Relaxed structures: Pnma BiCuS2(001) on Cmcm BaZnOS(010)

1 cell of BiCuS2(001) on 1 of BaZnOS(010), with [010] along [100]; the film is strained by +1.0% and −1.4% in the plane and +0.1% along its normal. The learned potential PET-MAD placed the film on the substrate, for up to three pairs of terminations. DFT then relaxed up to 6 Å on each side of the interface, with the rest of the substrate held and the rest of the film rigid, and the same atoms of each slab alone.

The interface (6 Ba, 8 Bi, 8 Cu, 6 O, 22 S and 6 Zn atoms), relaxed in r2SCAN+rVV10:
56
Lattice="3.932 0 0 0 6.0943 0 0 0 60.48" pbc="T T F"
S 1.965 1.525 6.916
Zn 3.93 1.521 8.083
Ba 1.967 4.568 8.083
O 3.928 3.073 9.377
O 3.929 6.058 9.367
Ba 1.97 1.526 10.721
Zn 0 4.57 10.665
S 1.966 4.571 11.861
S 0 1.524 13.313
Ba 0 4.571 14.425
Zn 1.966 1.524 14.533
O 1.966 0 15.796
O 1.966 3.047 15.796
Zn 1.966 4.571 17.06
Ba 0 1.524 17.168
S 0 4.571 18.28
S 1.964 1.528 19.716
Ba 1.964 4.577 20.846
Zn 3.93 1.532 20.925
O 3.929 0.029 22.207
O 3.928 3.032 22.209
Ba 1.962 1.52 23.54
Zn 3.929 4.579 23.472
S 1.963 4.544 24.626
S 1.934 1.495 26.717
Cu 1.941 5.315 26.807
S 3.908 4.635 27.857
Bi 3.9 2.137 28.399
Bi 1.933 5.401 30.144
S 1.937 2.889 30.678
Cu 3.904 2.19 31.706
S 3.901 6.014 31.844
S 3.902 2.965 33.858
Cu 3.901 5.237 33.993
S 1.935 5.925 35.038
Bi 1.939 2.354 35.557
Bi 3.907 5.135 37.354
S 3.902 1.562 37.867
Cu 1.936 2.256 38.911
S 1.939 4.525 39.049
S 1.938 1.478 41.059
Cu 1.938 5.301 41.198
S 3.904 4.613 42.241
Bi 3.9 2.09 42.752
Bi 1.933 5.405 44.545
S 1.938 2.883 45.062
Cu 3.904 2.19 46.105
S 3.901 6.014 46.243
S 3.902 2.965 48.258
Cu 3.901 5.237 48.392
S 1.936 5.887 49.441
Bi 1.934 2.305 49.907
Bi 3.907 5.139 51.908
S 3.905 1.561 52.409
Cu 1.94 2.504 52.891
S 1.94 4.608 53.598

The slab of Cmcm BaZnOS(010) alone (6 Ba, 6 O, 6 S and 6 Zn atoms), relaxed in r2SCAN+rVV10:
24
Lattice="3.932 0 0 0 6.0943 0 0 0 32" pbc="T T F"
S 1.965 1.525 7.132
Zn 3.93 1.521 8.3
Ba 1.967 4.568 8.3
O 3.928 3.073 9.594
O 3.929 6.058 9.583
Ba 1.97 1.526 10.938
Zn 0 4.57 10.882
S 1.966 4.571 12.077
S 0 1.524 13.53
Ba 0 4.571 14.641
Zn 1.966 1.524 14.749
O 1.966 0 16.013
O 1.966 3.047 16.013
Zn 1.966 4.571 17.277
Ba 0 1.524 17.384
S 0 4.571 18.496
S 1.966 1.524 19.92
Zn 0 1.524 21.122
Ba 1.966 4.572 21.072
O 0 0.033 22.417
O 3.93 3.014 22.42
Ba 1.967 1.523 23.707
Zn 3.931 4.571 23.705
S 1.965 4.569 24.868

The strained slab of Pnma BiCuS2(001) alone (8 Bi, 8 Cu and 16 S atoms), relaxed in r2SCAN+rVV10:
32
Lattice="3.932 0 0 0 6.0943 0 0 0 40.32" pbc="T T F"
S 1.936 1.579 6.622
Cu 1.936 5.557 7.302
S 3.902 4.632 7.797
Bi 3.902 2.106 8.311
Bi 1.932 5.374 10.299
S 1.934 2.861 10.744
Cu 3.901 2.206 11.816
S 3.898 6.031 11.954
S 3.899 2.981 13.968
Cu 3.899 5.253 14.102
S 1.933 5.942 15.148
Bi 1.936 2.37 15.667
Bi 3.905 5.151 17.464
S 3.899 1.579 17.977
Cu 1.933 2.272 19.021
S 1.937 4.541 19.159
S 1.935 1.494 21.169
Cu 1.935 5.317 21.308
S 3.902 4.629 22.351
Bi 3.897 2.106 22.862
Bi 1.93 5.422 24.655
S 1.936 2.899 25.172
Cu 3.901 2.206 26.215
S 3.898 6.031 26.353
S 3.899 2.981 28.368
Cu 3.899 5.253 28.502
S 1.933 5.904 29.551
Bi 1.931 2.322 30.017
Bi 3.904 5.156 32.018
S 3.903 1.577 32.519
Cu 1.938 2.521 33.001
S 1.937 4.624 33.708
